Relaxed surfaces of Ti4SiC3 (P63/mmc)

Miller indices refer to the conventional cell with roughly a = 3.0 Å, c = 22.7 Å. A slab's termination, or an adsorbate's site, needn't be the most stable one. Unless it was free, the lattice is the bulk crystal's, which may come from another functional.

A (10-10) slab (24 C, 8 Si and 32 Ti atoms), relaxed in r2SCAN:
64
Lattice="3.0708 0 0 0 22.6213 0 0 0 29.7699" pbc="T T F"
Si 0 16.966 7.724
Ti 1.535 14.925 8.442
Ti 1.535 19.007 8.442
C 0 13.77 9.14
C 0 20.162 9.14
Si 1.535 16.966 10.065
Ti 1.535 12.559 10.159
Ti 1.535 21.373 10.159
C 0 0.012 10.894
C 0 11.299 10.894
Ti 0 14.937 10.97
Ti 0 18.995 10.97
Ti 1.535 1.145 11.847
Ti 1.535 10.165 11.847
C 1.535 13.833 11.843
C 1.535 20.099 11.843
C 0 2.528 12.6
C 0 8.783 12.6
Si 0 16.966 12.644
Ti 0 12.559 12.74
Ti 0 21.373 12.74
Ti 1.535 3.59 13.454
Ti 1.535 7.721 13.454
C 1.535 11.318 13.568
Ti 1.535 14.971 13.623
Ti 1.535 18.961 13.623
C 1.535 22.614 13.568
Si 0 5.655 14.295
Ti 0 1.214 14.433
Ti 0 10.097 14.433
C 0 13.866 14.495
C 0 20.066 14.495
C 1.535 2.555 15.275
C 1.535 8.756 15.275
Ti 1.535 12.524 15.337
Ti 1.535 21.408 15.337
Si 1.535 16.966 15.475
Ti 0 3.66 16.147
Ti 0 7.65 16.147
C 0 0.008 16.202
C 0 11.303 16.202
Ti 0 14.901 16.315
Ti 0 19.031 16.315
Ti 1.535 1.248 17.03
Ti 1.535 10.063 17.03
Si 1.535 5.655 17.126
C 1.535 13.838 17.17
C 1.535 20.093 17.17
C 0 2.523 17.927
C 0 8.788 17.927
Ti 0 12.456 17.923
Ti 0 21.476 17.923
Ti 1.535 3.626 18.8
Ti 1.535 7.684 18.8
C 1.535 11.322 18.876
C 1.535 22.609 18.876
Ti 0 1.249 19.61
Ti 0 10.062 19.61
Si 0 5.655 19.705
C 1.535 2.459 20.63
C 1.535 8.851 20.63
Ti 0 3.615 21.328
Ti 0 7.696 21.328
Si 1.535 5.655 22.046

A (10-11) slab (24 C, 8 Si and 32 Ti atoms), relaxed in r2SCAN with the first 38 atoms held:
64
Lattice="3.0708 0 0 1.5354 22.7771 0 0 0 29.8702" pbc="T T F"
C 3.071 10.612 11.735
Ti 1.535 20.749 12.034
Ti 3.071 14.215 12.159
C 3.071 1.688 12.471
Ti 1.535 9.309 12.475
Ti 3.071 18.243 12.632
C 1.535 13.025 12.912
C 3.071 21.846 13.056
C 3.071 7.889 13.2
Ti 1.535 2.671 13.479
Ti 3.071 11.605 13.637
C 1.535 19.226 13.64
Ti 1.535 6.7 13.953
Ti 3.071 0.165 14.077
Si 3.071 16.022 14.156
C 1.535 10.302 14.376
Si 3.071 4.582 14.597
Ti 3.071 20.439 14.676
Ti 1.535 13.904 14.8
C 1.535 1.378 15.113
Ti 3.071 8.998 15.116
Ti 1.535 17.933 15.274
C 3.071 12.715 15.553
C 1.535 21.535 15.697
C 1.535 7.578 15.841
Ti 3.071 2.36 16.121
Ti 1.535 11.295 16.278
C 3.071 18.915 16.282
Ti 3.071 6.389 16.594
Ti 3.071 22.632 16.719
Si 1.535 15.711 16.798
C 3.071 9.991 17.018
Si 1.535 4.271 17.238
Ti 1.535 20.128 17.317
Ti 3.071 13.594 17.441
C 3.071 1.067 17.754
Ti 1.535 8.688 17.757
C 1.535 12.404 18.194
Ti 3.071 18.856 7.617
C 1.535 19.906 8.311
Si 3.071 16.577 8.881
Ti 3.071 21.038 9.524
Ti 1.535 14.502 9.626
Ti 1.535 18.528 10.032
C 3.071 13.28 10.213
C 1.535 22.203 10.39
C 3.071 19.573 11.014
Ti 1.535 11.948 11.108
Ti 1.535 0.454 11.511
Si 1.535 16.34 11.512
C 3.071 21.168 18.386
C 3.071 7.31 18.485
Ti 1.535 2.066 18.74
Ti 3.071 10.978 18.84
Ti 1.535 6.095 19.21
Ti 1.535 22.362 19.261
C 1.535 9.737 19.69
Si 3.071 3.978 19.867
Ti 3.071 8.394 20.289
C 1.535 0.673 20.416
Ti 3.071 1.743 21.239
C 1.535 7.065 21.163
Ti 3.071 5.836 21.717
Si 1.535 3.709 22.167

A (0001) slab (12 C, 4 Si and 16 Ti atoms), relaxed in r2SCAN with the first 18 atoms held:
32
Lattice="3.0708 0 0 0 5.3188 0 0 0 35.293" pbc="T T F"
Ti 1.535 0.886 12.185
Ti 0 3.546 12.185
C 0 1.773 13.511
C 1.535 4.432 13.511
Ti 0 0 14.604
Ti 1.535 2.659 14.604
Si 1.535 0.886 16.632
Si 0 3.546 16.632
Ti 0 0 18.661
Ti 1.535 2.659 18.661
C 0 1.773 19.754
C 1.535 4.432 19.754
Ti 1.535 0.886 21.079
Ti 0 3.546 21.079
C 0 0 22.288
C 1.535 2.659 22.288
Ti 0 1.773 23.496
Ti 1.535 4.432 23.496
Ti 1.535 2.658 7.389
Ti 0 5.318 7.39
C 1.535 0.886 8.4
C 0 3.545 8.399
Ti 0 1.773 9.785
Ti 1.535 4.432 9.784
C 0 0 10.973
C 1.535 2.659 10.973
C 1.535 0.905 24.789
C 0 3.531 24.875
Ti 0 0.017 25.838
Ti 1.535 2.636 26.001
Si 0 1.561 28.04
Si 1.535 5.018 27.995

A (10-12) slab (24 C, 8 Si and 32 Ti atoms), relaxed in r2SCAN with the first 38 atoms held:
64
Lattice="3.0708 0 0 0 23.2382 0 0 0 29.3043" pbc="T T F"
Ti 0 13.324 11.599
C 0 6.921 11.915
Ti 0 22.385 11.908
C 1.535 12.057 12.212
Ti 1.535 19.83 12.218
Ti 1.535 5.654 12.528
Ti 0 17.273 12.528
Ti 0 10.563 12.771
Si 0 3.476 12.926
C 1.535 0.235 13.075
C 1.535 9.184 13.358
C 0 20.803 13.358
C 1.535 18.134 13.641
Si 0 14.892 13.789
Ti 0 7.805 13.944
Ti 0 1.096 14.188
Ti 1.535 12.715 14.188
C 1.535 6.312 14.504
Ti 1.535 21.777 14.497
C 0 11.448 14.801
Ti 0 19.221 14.807
Ti 0 5.045 15.116
Ti 1.535 16.664 15.116
Ti 1.535 9.955 15.36
Si 1.535 2.868 15.515
C 0 22.864 15.664
C 0 8.576 15.947
C 1.535 20.195 15.947
C 0 17.525 16.23
Si 1.535 14.284 16.378
Ti 1.535 7.197 16.533
Ti 1.535 0.487 16.777
Ti 0 12.106 16.777
C 0 5.703 17.092
Ti 0 21.168 17.086
C 1.535 10.839 17.389
Ti 1.535 18.613 17.396
Ti 1.535 4.436 17.705
Ti 0 18.428 7.613
C 1.535 19.4 8.413
Si 0 16.029 8.629
Ti 1.535 13.881 9.114
C 0 12.605 9.559
Ti 0 20.388 9.741
Ti 1.535 17.847 9.978
Ti 1.535 11.166 10.293
C 0 9.763 10.734
C 1.535 21.47 10.717
C 0 18.777 11.07
Si 1.535 15.506 11.193
Ti 1.535 8.418 11.435
Ti 0 9.342 17.869
Si 0 2.254 18.111
C 1.535 22.221 18.235
C 1.535 7.997 18.571
C 0 19.528 18.587
Ti 0 6.594 19.012
Ti 0 23.151 19.326
Ti 1.535 20.611 19.563
C 1.535 5.155 19.745
Ti 0 3.879 20.19
Si 1.535 1.731 20.676
C 0 21.599 20.891
Ti 1.535 22.57 21.692
